Relaxed structures from a DFT study of these cases:
- (tert-butyl)(dimethylamino)dimethylsilane adsorbed on bare Cu(111)
- the reaction SiMe2(tBu)(NMe2) → C8H20NSi* + H* (by C-H scission; SiMe2(tBu)(NMe2) = (tert-butyl)(dimethylamino)dimethylsilane) on bare Cu(111)
- the reaction SiMe2(tBu)(NMe2) → SiMe2(tBu)* + NMe2* (SiMe2(tBu)(NMe2) = (tert-butyl)(dimethylamino)dimethylsilane) on bare Cu(111)

They can include metastable forms and reference structures, such as a clean host or a free molecule. Learned potentials proposed many of the starting structures, and made any amorphous part.

A molecule (C8H21NSi), relaxed in r2SCAN+rVV10:
31
C8H21NSi
Si -0.014 0.027 -0.762
C 1.179 -0.925 -1.847
H 0.687 -1.807 -2.263
H 2.068 -1.271 -1.318
H 1.509 -0.306 -2.684
C -1.563 0.401 -1.745
H -1.339 1.087 -2.564
H -2.361 0.844 -1.147
H -1.96 -0.518 -2.183
C 0.796 -1.355 1.554
C -0.471 -1.034 0.753
C -1.141 -2.343 0.323
C -1.432 -0.249 1.654
H 0.543 -1.939 2.447
H 1.509 -1.944 0.972
H 1.302 -0.447 1.889
H -0.484 -2.949 -0.306
H -1.398 -2.946 1.203
H -2.066 -2.164 -0.231
H -0.988 0.691 1.993
H -2.371 -0.015 1.145
H -1.682 -0.836 2.546
C -0.028 2.697 0.069
N 0.727 1.527 -0.323
C 2.129 1.648 0.01
H 0.021 2.882 1.153
H 0.358 3.595 -0.431
H -1.078 2.591 -0.203
H 2.681 0.761 -0.303
H 2.577 2.515 -0.494
H 2.292 1.781 1.091

A slab (C8Cu64H21NSi), relaxed in r2SCAN+rVV10 with the first 32 atoms held:
95
Lattice="10.07 0 0 -5.035 8.7209 0 0 0 27.5" pbc="T T F"
Cu 0 1.454 6
Cu 2.518 1.454 6
Cu 5.035 1.454 6
Cu 7.552 1.454 6
Cu -1.259 3.634 6
Cu 1.259 3.634 6
Cu 3.776 3.634 6
Cu 6.294 3.634 6
Cu -2.518 5.814 6
Cu 0 5.814 6
Cu 2.518 5.814 6
Cu 5.035 5.814 6
Cu -3.776 7.994 6
Cu -1.259 7.994 6
Cu 1.259 7.994 6
Cu 3.776 7.994 6
Cu 1.259 0.727 8.056
Cu 3.776 0.727 8.056
Cu 6.294 0.727 8.056
Cu 8.811 0.727 8.056
Cu 0 2.907 8.056
Cu 2.518 2.907 8.056
Cu 5.035 2.907 8.056
Cu 7.552 2.907 8.056
Cu -1.259 5.087 8.056
Cu 1.259 5.087 8.056
Cu 3.776 5.087 8.056
Cu 6.294 5.087 8.056
Cu -2.518 7.267 8.056
Cu 0 7.267 8.056
Cu 2.518 7.267 8.056
Cu 5.035 7.267 8.056
Cu 2.509 0.003 10.098
Cu 5.026 0.005 10.099
Cu 7.546 0.003 10.096
Cu 10.062 0.005 10.095
Cu 1.249 2.185 10.095
Cu 3.768 2.185 10.097
Cu 6.288 2.186 10.096
Cu 8.804 2.185 10.096
Cu -0.008 4.373 10.119
Cu 2.51 4.364 10.097
Cu 5.027 4.367 10.097
Cu 7.543 4.364 10.097
Cu -1.261 6.542 10.116
Cu 1.243 6.541 10.113
Cu 3.769 6.547 10.096
Cu 6.285 6.546 10.096
Cu -0.011 1.455 12.132
Cu 2.507 1.461 12.127
Cu 5.028 1.466 12.129
Cu 7.542 1.458 12.133
Cu -1.277 3.63 12.126
Cu 1.255 3.63 12.128
Cu 3.771 3.639 12.133
Cu 6.279 3.639 12.136
Cu -2.538 5.819 12.125
Cu 2.518 5.821 12.122
Cu 5.025 5.819 12.141
Cu -3.792 7.999 12.132
Cu -1.271 8.006 12.13
Cu 1.255 8.005 12.125
Cu 3.77 8 12.135
Cu -0.01 5.826 12.209
H -0.955 8.408 14.335
H 1.126 3.752 14.404
H -1.265 3.829 14.478
H 2.023 7.515 14.599
H 2.094 5.065 15.091
C 1.175 4.492 15.224
H -2.099 5.193 15.231
N 0.005 5.356 15.175
H -2.229 7.518 15.179
C -1.208 4.565 15.299
C -1.267 8.018 15.315
C 1.752 7.652 15.653
H 6.773 0.007 15.842
H 3.602 0.168 15.957
Si 0.073 6.912 16
H 1.243 3.916 16.158
H -1.246 3.992 16.239
H 2.553 7.218 16.257
H -2.053 5.63 17.801
C -0.183 6.773 17.887
H -2.287 7.378 17.877
H 4.787 0.232 18.141
H 0.28 4.648 18.105
H 1.7 5.694 18.204
C -1.662 6.554 18.23
H 1.352 8.25 18.4
C 0.64 5.616 18.462
C 0.282 8.083 18.54
H -1.788 6.489 19.317
H 0.569 5.608 19.556
H 0.089 8.05 19.619

A slab (C8Cu64H21NSi), relaxed in r2SCAN+rVV10 with the first 32 atoms held:
95
Lattice="10.07 0 0 -5.035 8.7209 0 0 0 27.5" pbc="T T F"
Cu 0 1.454 6
Cu 2.518 1.454 6
Cu 5.035 1.454 6
Cu 7.552 1.454 6
Cu -1.259 3.634 6
Cu 1.259 3.634 6
Cu 3.776 3.634 6
Cu 6.294 3.634 6
Cu -2.518 5.814 6
Cu 0 5.814 6
Cu 2.518 5.814 6
Cu 5.035 5.814 6
Cu -3.776 7.994 6
Cu -1.259 7.994 6
Cu 1.259 7.994 6
Cu 3.776 7.994 6
Cu 1.259 0.727 8.056
Cu 3.776 0.727 8.056
Cu 6.294 0.727 8.056
Cu 8.811 0.727 8.056
Cu 0 2.907 8.056
Cu 2.518 2.907 8.056
Cu 5.035 2.907 8.056
Cu 7.552 2.907 8.056
Cu -1.259 5.087 8.056
Cu 1.259 5.087 8.056
Cu 3.776 5.087 8.056
Cu 6.294 5.087 8.056
Cu -2.518 7.267 8.056
Cu 0 7.267 8.056
Cu 2.518 7.267 8.056
Cu 5.035 7.267 8.056
Cu 2.51 0.008 10.094
Cu 5.029 0.006 10.098
Cu 7.552 0.002 10.117
Cu 10.055 0.001 10.117
Cu 1.252 2.186 10.096
Cu 3.769 2.187 10.094
Cu 6.287 2.185 10.097
Cu 8.804 2.189 10.096
Cu -0.007 4.365 10.098
Cu 2.511 4.365 10.096
Cu 5.026 4.365 10.097
Cu 7.545 4.365 10.1
Cu -1.266 6.546 10.099
Cu 1.25 6.546 10.099
Cu 6.286 6.545 10.098
Cu 3.769 6.555 10.118
Cu -0.008 1.472 12.123
Cu 2.511 1.465 12.131
Cu 5.024 1.466 12.13
Cu 7.544 1.47 12.13
Cu -1.267 3.645 12.138
Cu 1.25 3.641 12.14
Cu 3.766 3.639 12.136
Cu 6.284 3.641 12.135
Cu -2.524 5.82 12.137
Cu -0.013 5.816 12.132
Cu 2.504 5.812 12.126
Cu 5.031 5.813 12.127
Cu -3.775 8.002 12.123
Cu -1.27 8.002 12.128
Cu 1.245 8 12.13
Cu 3.762 8.004 12.225
H -3.996 8.178 14.438
H 0.914 8.283 14.355
H 5.021 6.043 14.486
H 8.03 1.847 14.627
H 0.218 0.891 15.063
H 1.26 6.704 15.071
H 3.43 5.835 15.229
N 4.135 7.825 15.17
C -4.67 8.544 15.23
C 4.365 6.394 15.299
C 1.178 7.771 15.293
C 7.801 1.639 15.68
H 6.818 2.07 15.884
H 0.328 7.907 15.968
Si 2.74 8.52 15.995
H 4.867 6.131 16.243
H -4.141 8.401 16.184
H 8.534 2.176 16.287
H 3.045 6.027 17.771
H 1.349 6.513 17.827
C 2.747 8.198 17.878
H 5.758 0.29 18.122
H 4.877 7.768 18.11
H 9.521 0.766 18.239
C 2.348 6.752 18.198
H 7.042 1.469 18.413
C 6.763 0.42 18.534
C 4.131 8.479 18.473
H 2.341 6.598 19.284
H 6.703 0.214 19.609
H 4.098 8.389 19.565

A slab (C8Cu64H21NSi), relaxed in r2SCAN+rVV10 with the first 32 atoms held:
95
Lattice="10.07 0 0 -5.035 8.7209 0 0 0 27.5" pbc="T T F"
Cu 0 1.454 6
Cu 2.518 1.454 6
Cu 5.035 1.454 6
Cu 7.552 1.454 6
Cu -1.259 3.634 6
Cu 1.259 3.634 6
Cu 3.776 3.634 6
Cu 6.294 3.634 6
Cu -2.518 5.814 6
Cu 0 5.814 6
Cu 2.518 5.814 6
Cu 5.035 5.814 6
Cu -3.776 7.994 6
Cu -1.259 7.994 6
Cu 1.259 7.994 6
Cu 3.776 7.994 6
Cu 1.259 0.727 8.056
Cu 3.776 0.727 8.056
Cu 6.294 0.727 8.056
Cu 8.811 0.727 8.056
Cu 0 2.907 8.056
Cu 2.518 2.907 8.056
Cu 5.035 2.907 8.056
Cu 7.552 2.907 8.056
Cu -1.259 5.087 8.056
Cu 1.259 5.087 8.056
Cu 3.776 5.087 8.056
Cu 6.294 5.087 8.056
Cu -2.518 7.267 8.056
Cu 0 7.267 8.056
Cu 2.518 7.267 8.056
Cu 5.035 7.267 8.056
Cu 2.508 0.005 10.095
Cu 5.028 0.004 10.105
Cu 7.543 0.005 10.103
Cu 10.064 0.006 10.099
Cu 1.25 2.183 10.099
Cu 3.767 2.184 10.099
Cu 6.286 2.185 10.101
Cu 8.804 2.185 10.099
Cu -0.01 4.367 10.103
Cu 2.51 4.362 10.098
Cu 5.028 4.365 10.103
Cu 7.544 4.365 10.101
Cu -1.266 6.545 10.104
Cu 1.247 6.547 10.104
Cu 3.771 6.546 10.099
Cu 6.286 6.547 10.1
Cu -0.01 1.46 12.141
Cu 2.507 1.457 12.137
Cu 5.024 1.464 12.136
Cu 7.545 1.464 12.138
Cu -1.272 3.637 12.139
Cu 1.247 3.634 12.13
Cu 3.77 3.635 12.135
Cu 6.286 3.638 12.144
Cu -2.532 5.819 12.135
Cu -0.011 5.818 12.148
Cu 2.511 5.818 12.117
Cu 5.029 5.819 12.137
Cu -3.785 8.002 12.139
Cu -1.277 8.005 12.129
Cu 1.251 8.002 12.147
Cu 3.772 8.005 12.13
H 0.047 5.834 14.384
H 1.396 7.972 14.371
H 2.107 4.572 14.672
H 3.519 6.716 14.75
H 3.572 3.616 14.903
H 4.939 5.686 14.93
C 2.767 4.144 15.437
C -0.22 6.09 15.439
H -1.158 6.658 15.378
C 1.044 8.113 15.424
H 0.12 8.701 15.353
C 4.153 6.214 15.491
H 1.802 8.707 15.935
H 2.195 3.391 15.988
H -0.409 5.15 15.957
N 0.816 6.855 16.08
H 4.645 6.986 16.089
C 3.355 5.226 16.347
H 5.096 4.037 16.849
Si 1.936 6.153 17.215
C 4.29 4.568 17.368
H 3.26 8.229 17.696
H 0.678 4.054 17.783
H 3.764 3.838 17.99
H 4.755 5.305 18.028
C 0.981 4.966 18.3
C 2.633 7.537 18.261
H 0.081 5.444 18.692
H 1.828 8.114 18.721
H 3.248 7.125 19.064
H 1.594 4.666 19.153

A slab (C8Cu64H21NSi), relaxed in r2SCAN+rVV10 with the first 32 atoms held:
95
Lattice="10.07 0 0 -5.035 8.7209 0 0 0 27.5" pbc="T T F"
Cu 0 1.454 6
Cu 2.518 1.454 6
Cu 5.035 1.454 6
Cu 7.552 1.454 6
Cu -1.259 3.634 6
Cu 1.259 3.634 6
Cu 3.776 3.634 6
Cu 6.294 3.634 6
Cu -2.518 5.814 6
Cu 0 5.814 6
Cu 2.518 5.814 6
Cu 5.035 5.814 6
Cu -3.776 7.994 6
Cu -1.259 7.994 6
Cu 1.259 7.994 6
Cu 3.776 7.994 6
Cu 1.259 0.727 8.056
Cu 3.776 0.727 8.056
Cu 6.294 0.727 8.056
Cu 8.811 0.727 8.056
Cu 0 2.907 8.056
Cu 2.518 2.907 8.056
Cu 5.035 2.907 8.056
Cu 7.552 2.907 8.056
Cu -1.259 5.087 8.056
Cu 1.259 5.087 8.056
Cu 3.776 5.087 8.056
Cu 6.294 5.087 8.056
Cu -2.518 7.267 8.056
Cu 0 7.267 8.056
Cu 2.518 7.267 8.056
Cu 5.035 7.267 8.056
Cu 2.508 0.004 10.097
Cu 5.027 0.006 10.099
Cu 7.544 0.003 10.097
Cu 10.063 0.004 10.094
Cu 1.25 2.184 10.096
Cu 3.766 2.185 10.098
Cu 6.285 2.185 10.099
Cu 8.806 2.184 10.095
Cu -0.008 4.373 10.117
Cu 2.511 4.364 10.095
Cu 5.026 4.366 10.1
Cu 7.543 4.365 10.099
Cu -1.26 6.541 10.118
Cu 1.244 6.542 10.115
Cu 3.768 6.545 10.097
Cu 6.285 6.547 10.097
Cu -0.009 1.454 12.131
Cu 2.506 1.459 12.141
Cu 5.021 1.465 12.134
Cu 7.543 1.461 12.128
Cu -1.275 3.631 12.125
Cu 1.257 3.632 12.123
Cu 3.768 3.637 12.139
Cu 6.279 3.638 12.137
Cu -2.539 5.819 12.129
Cu 2.515 5.815 12.127
Cu 5.024 5.82 12.136
Cu -3.788 8.002 12.136
Cu -1.275 8.01 12.127
Cu 1.249 8.005 12.129
Cu 3.772 8 12.129
Cu -0.006 5.823 12.212
H -1.076 3.743 14.433
H 1.689 8.078 14.363
H -2.34 5.762 14.489
H 2.556 5.101 14.618
H 0.568 3.68 15.078
H 0.184 8.613 15.116
C -0.419 4.117 15.236
N -0.364 5.571 15.188
H -1.682 7.218 15.246
C -1.701 6.129 15.311
C 1.136 8.117 15.313
C 2.514 5.407 15.671
H 3.399 6.021 15.86
H 6.751 0.039 15.982
Si 0.963 6.391 16.007
H -0.831 3.735 16.182
H -2.197 5.836 16.249
H 2.599 4.502 16.278
H -1.305 7.422 17.803
C 0.701 6.54 17.893
H -0.003 8.613 17.857
H -0.78 4.949 18.119
H 2.454 7.838 18.139
H 0.89 4.383 18.238
C -0.321 7.635 18.225
H 2.789 6.125 18.412
C 0.217 5.21 18.48
C 2.041 6.91 18.544
H -0.442 7.716 19.312
H 0.161 5.277 19.573
H 1.904 7.058 19.622

A slab (C8Cu64H21NSi), relaxed in r2SCAN+rVV10 with the first 32 atoms held:
95
Lattice="10.07 0 0 -5.035 8.7209 0 0 0 27.5" pbc="T T F"
Cu 0 1.454 6
Cu 2.518 1.454 6
Cu 5.035 1.454 6
Cu 7.552 1.454 6
Cu -1.259 3.634 6
Cu 1.259 3.634 6
Cu 3.776 3.634 6
Cu 6.294 3.634 6
Cu -2.518 5.814 6
Cu 0 5.814 6
Cu 2.518 5.814 6
Cu 5.035 5.814 6
Cu -3.776 7.994 6
Cu -1.259 7.994 6
Cu 1.259 7.994 6
Cu 3.776 7.994 6
Cu 1.259 0.727 8.056
Cu 3.776 0.727 8.056
Cu 6.294 0.727 8.056
Cu 8.811 0.727 8.056
Cu 0 2.907 8.056
Cu 2.518 2.907 8.056
Cu 5.035 2.907 8.056
Cu 7.552 2.907 8.056
Cu -1.259 5.087 8.056
Cu 1.259 5.087 8.056
Cu 3.776 5.087 8.056
Cu 6.294 5.087 8.056
Cu -2.518 7.267 8.056
Cu 0 7.267 8.056
Cu 2.518 7.267 8.056
Cu 5.035 7.267 8.056
Cu 2.507 0.004 10.098
Cu 5.025 0.005 10.098
Cu 7.545 0.005 10.098
Cu 10.063 0.003 10.098
Cu 1.25 2.182 10.099
Cu 3.768 2.184 10.101
Cu 6.285 2.185 10.101
Cu 8.802 2.184 10.1
Cu -0.01 4.368 10.101
Cu 2.511 4.368 10.101
Cu 5.029 4.366 10.099
Cu 7.542 4.366 10.099
Cu -1.267 6.545 10.105
Cu 1.25 6.544 10.109
Cu 3.767 6.545 10.105
Cu 6.285 6.546 10.098
Cu -0.012 1.455 12.135
Cu 2.508 1.455 12.135
Cu 5.026 1.46 12.141
Cu 7.54 1.459 12.141
Cu -1.275 3.638 12.129
Cu 1.249 3.637 12.115
Cu 3.773 3.639 12.129
Cu 6.283 3.639 12.141
Cu -2.534 5.82 12.136
Cu 5.028 5.82 12.138
Cu -3.787 7.998 12.141
Cu -1.271 8.005 12.133
Cu 1.248 8.012 12.128
Cu 3.767 8.004 12.134
Cu -0.014 5.818 12.15
Cu 2.51 5.819 12.15
H -0.06 5.75 14.332
H 2.482 5.752 14.381
H -0.157 3.291 14.726
H 2.427 3.32 14.687
H -0.055 1.541 14.915
H 2.411 1.571 14.909
H 0 7.226 15.304
C 2.408 2.53 15.448
C 0 6.131 15.384
C 2.385 6.123 15.432
H 2.399 7.219 15.364
C -0.084 2.49 15.471
H -0.913 5.812 15.887
H 3.343 2.588 16.013
H 3.274 5.791 15.97
H -1.006 2.493 16.059
N 1.177 5.652 16.054
C 1.168 2.632 16.342
H 1.2 0.528 16.859
Si 1.151 4.334 17.196
C 1.197 1.498 17.372
H -1.315 4.334 17.66
H 3.593 4.289 17.774
H 0.322 1.519 18.026
H 2.092 1.539 17.998
C -0.399 4.507 18.228
C 2.657 4.503 18.292
H -0.459 5.506 18.665
H 2.723 5.514 18.701
H -0.385 3.786 19.049
H 2.586 3.809 19.133

A slab (C8Cu64H21NSi), relaxed in r2SCAN+rVV10 with the first 32 atoms held:
95
Lattice="10.07 0 0 -5.035 8.7209 0 0 0 27.5" pbc="T T F"
Cu 0 1.454 6
Cu 2.518 1.454 6
Cu 5.035 1.454 6
Cu 7.552 1.454 6
Cu -1.259 3.634 6
Cu 1.259 3.634 6
Cu 3.776 3.634 6
Cu 6.294 3.634 6
Cu -2.518 5.814 6
Cu 0 5.814 6
Cu 2.518 5.814 6
Cu 5.035 5.814 6
Cu -3.776 7.994 6
Cu -1.259 7.994 6
Cu 1.259 7.994 6
Cu 3.776 7.994 6
Cu 1.259 0.727 8.056
Cu 3.776 0.727 8.056
Cu 6.294 0.727 8.056
Cu 8.811 0.727 8.056
Cu 0 2.907 8.056
Cu 2.518 2.907 8.056
Cu 5.035 2.907 8.056
Cu 7.552 2.907 8.056
Cu -1.259 5.087 8.056
Cu 1.259 5.087 8.056
Cu 3.776 5.087 8.056
Cu 6.294 5.087 8.056
Cu -2.518 7.267 8.056
Cu 0 7.267 8.056
Cu 2.518 7.267 8.056
Cu 5.035 7.267 8.056
Cu 2.508 0.005 10.096
Cu 5.032 0.001 10.115
Cu 7.537 0 10.115
Cu 10.063 0.006 10.096
Cu 1.249 2.185 10.096
Cu 3.767 2.183 10.098
Cu 6.285 2.185 10.1
Cu 8.804 2.183 10.097
Cu -0.008 4.364 10.096
Cu 2.507 4.365 10.095
Cu 5.026 4.366 10.098
Cu 7.545 4.366 10.097
Cu -1.269 6.544 10.097
Cu 3.769 6.544 10.097
Cu 6.285 6.546 10.098
Cu 1.25 6.553 10.12
Cu -0.008 1.459 12.137
Cu 2.5 1.458 12.132
Cu 5.022 1.464 12.127
Cu 7.547 1.463 12.132
Cu -1.27 3.639 12.133
Cu 1.248 3.636 12.134
Cu 3.765 3.641 12.128
Cu 6.286 3.644 12.131
Cu -2.532 5.818 12.137
Cu -0.018 5.811 12.128
Cu 2.514 5.811 12.126
Cu 5.03 5.818 12.135
Cu -3.786 7.999 12.142
Cu -1.28 7.998 12.125
Cu 3.776 8.001 12.123
Cu 1.247 8.006 12.213
H 5.12 1.871 14.359
H 2.513 6.047 14.43
H 0.136 5.929 14.484
H 8.137 1.162 14.61
H 3.918 0.801 15.088
H 3.369 7.449 15.083
C 2.503 6.803 15.234
H -0.818 7.221 15.222
N 1.264 7.564 15.178
C 4.81 1.395 15.301
C 0.122 6.672 15.3
C 7.849 1.275 15.663
H 7.746 2.346 15.852
Si 6.232 0.402 15.997
H 4.517 2.206 15.974
H 0.127 6.104 16.243
H 2.627 6.255 16.18
H 8.678 0.906 16.272
H 3.818 0.624 17.846
H -0.795 7.631 17.803
C 5.975 0.248 17.884
H 5.678 2.41 18.125
H 1.62 6.905 18.119
H 2.923 8.095 18.224
C -0.51 8.6 18.219
H 7.343 1.882 18.394
C 6.295 1.604 18.53
C 1.875 7.907 18.473
H -0.639 8.54 19.306
H 6.102 1.556 19.609
H 1.794 7.898 19.566

A slab (C8Cu64H21NSi), relaxed in r2SCAN+rVV10 with the first 32 atoms held:
95
Lattice="10.07 0 0 -5.035 8.7209 0 0 0 27.5" pbc="T T F"
Cu 0 1.454 6
Cu 2.518 1.454 6
Cu 5.035 1.454 6
Cu 7.552 1.454 6
Cu -1.259 3.634 6
Cu 1.259 3.634 6
Cu 3.776 3.634 6
Cu 6.294 3.634 6
Cu -2.518 5.814 6
Cu 0 5.814 6
Cu 2.518 5.814 6
Cu 5.035 5.814 6
Cu -3.776 7.994 6
Cu -1.259 7.994 6
Cu 1.259 7.994 6
Cu 3.776 7.994 6
Cu 1.259 0.727 8.056
Cu 3.776 0.727 8.056
Cu 6.294 0.727 8.056
Cu 8.811 0.727 8.056
Cu 0 2.907 8.056
Cu 2.518 2.907 8.056
Cu 5.035 2.907 8.056
Cu 7.552 2.907 8.056
Cu -1.259 5.087 8.056
Cu 1.259 5.087 8.056
Cu 3.776 5.087 8.056
Cu 6.294 5.087 8.056
Cu -2.518 7.267 8.056
Cu 0 7.267 8.056
Cu 2.518 7.267 8.056
Cu 5.035 7.267 8.056
Cu 2.506 0.006 10.099
Cu 5.032 0.001 10.096
Cu 7.563 0.012 10.144
Cu 1.248 2.186 10.099
Cu 3.767 2.187 10.095
Cu 6.287 2.181 10.09
Cu 8.808 2.183 10.088
Cu -0.023 4.356 10.118
Cu 2.51 4.371 10.091
Cu 5.041 4.355 10.111
Cu 7.547 4.368 10.088
Cu -1.263 6.544 10.095
Cu 1.254 6.545 10.089
Cu 6.284 6.547 10.093
Cu 3.765 6.563 10.114
Cu 5.009 8.716 10.123
Cu 0.008 1.463 12.125
Cu 2.507 1.462 12.133
Cu 5.006 1.451 12.111
Cu 1.252 3.644 12.136
Cu 3.763 3.641 12.127
Cu -2.524 5.84 12.125
Cu -0.011 5.821 12.136
Cu 2.498 5.813 12.12
Cu 5.034 5.806 12.103
Cu -3.779 8.003 12.121
Cu -1.273 7.998 12.135
Cu 1.239 7.994 12.121
Cu 7.541 1.471 12.162
Cu -1.266 3.649 12.181
Cu 6.282 3.647 12.176
Cu 3.758 7.999 12.354
H 7.543 2.926 13.099
H 5.682 1.203 14.349
C 3.918 7.658 14.432
H -0.473 1.641 14.453
H 4.981 7.405 14.471
H 3.294 6.778 14.553
H 0.981 7.001 15.017
C 5.141 1.238 15.306
H 4.481 2.114 15.267
N 3.575 8.7 15.289
H 4.512 0.345 15.356
C -0.479 1.035 15.383
H 0.53 0.628 15.506
H 7.378 2.809 15.458
C 1.303 7.024 16.063
H -0.698 1.704 16.214
H 1.884 6.119 16.255
C 6.841 2.691 16.401
C 6.114 1.344 16.483
H 6.111 3.506 16.46
Si 2.259 8.573 16.468
H 0.402 6.972 16.68
H 7.55 2.828 17.224
C 5.308 1.299 17.79
H 4.547 2.088 17.777
H 4.786 0.347 17.923
H 3.847 7.636 18.117
C 3.085 8.419 18.144
H 8.606 0.625 18.455
H 5.94 1.464 18.665
H 2.358 8.153 18.915

A slab (C8Cu64H21NSi), relaxed in r2SCAN+rVV10 with the first 32 atoms held:
95
Lattice="10.07 0 0 -5.035 8.7209 0 0 0 27.5" pbc="T T F"
Cu 0 1.454 6
Cu 2.518 1.454 6
Cu 5.035 1.454 6
Cu 7.552 1.454 6
Cu -1.259 3.634 6
Cu 1.259 3.634 6
Cu 3.776 3.634 6
Cu 6.294 3.634 6
Cu -2.518 5.814 6
Cu 0 5.814 6
Cu 2.518 5.814 6
Cu 5.035 5.814 6
Cu -3.776 7.994 6
Cu -1.259 7.994 6
Cu 1.259 7.994 6
Cu 3.776 7.994 6
Cu 1.259 0.727 8.056
Cu 3.776 0.727 8.056
Cu 6.294 0.727 8.056
Cu 8.811 0.727 8.056
Cu 0 2.907 8.056
Cu 2.518 2.907 8.056
Cu 5.035 2.907 8.056
Cu 7.552 2.907 8.056
Cu -1.259 5.087 8.056
Cu 1.259 5.087 8.056
Cu 3.776 5.087 8.056
Cu 6.294 5.087 8.056
Cu -2.518 7.267 8.056
Cu 0 7.267 8.056
Cu 2.518 7.267 8.056
Cu 5.035 7.267 8.056
Cu -0.017 0.028 10.103
Cu 2.504 0.008 10.077
Cu 1.225 2.179 10.104
Cu 3.771 2.179 10.08
Cu 6.306 2.177 10.107
Cu 8.802 2.185 10.086
Cu -2.51 4.353 10.104
Cu -0.009 4.389 10.15
Cu 2.508 4.353 10.082
Cu 5.033 4.361 10.086
Cu -3.778 6.547 10.082
Cu -1.244 6.537 10.113
Cu 1.251 6.546 10.129
Cu 3.777 6.554 10.083
Cu 0.012 8.71 10.114
Cu 2.487 8.716 10.152
Cu 2.498 1.47 12.105
Cu 5.029 1.465 12.101
Cu 1.277 3.624 12.116
Cu 3.791 3.617 12.123
Cu 6.285 3.64 12.117
Cu -2.531 5.812 12.101
Cu 2.589 5.772 12.069
Cu 5.055 5.809 12.119
Cu -3.798 8.004 12.104
Cu -1.324 8.034 12.069
Cu 3.788 7.983 12.117
Cu -0.052 1.483 12.241
Cu 7.564 1.459 12.183
Cu -1.261 3.624 12.171
Cu 0.009 5.817 12.28
Cu 1.263 7.983 12.289
N 0.633 6.895 13.875
H 2.451 5.817 14.189
H -1.188 7.969 14.169
H -3.861 8.356 14.266
Si -1.003 2.001 14.45
H 2.095 1.977 14.486
H 6.562 1.752 14.577
H -0.337 4.446 14.675
C -0.389 7.479 14.746
H -2.084 4.238 14.753
C 1.638 6.297 14.755
H 7.339 0.21 14.923
C 7.421 1.287 15.072
C -1.128 3.799 15.054
H 4.768 7.845 15.155
C -4.388 8.444 15.228
H 1.196 5.528 15.403
H -0.865 6.708 15.368
H 2.096 7.047 15.414
H 0.044 8.241 15.409
C 1.675 1.976 15.502
C 0.371 1.183 15.575
H 1.541 3.02 15.8
H -3.742 7.984 15.987
H 7.334 1.505 16.142
H -1.092 3.813 16.15
H 2.428 1.533 16.166
C -0.136 1.215 17.027
H 9.08 0.552 17.175
H -0.42 2.216 17.359
H 0.665 0.869 17.69
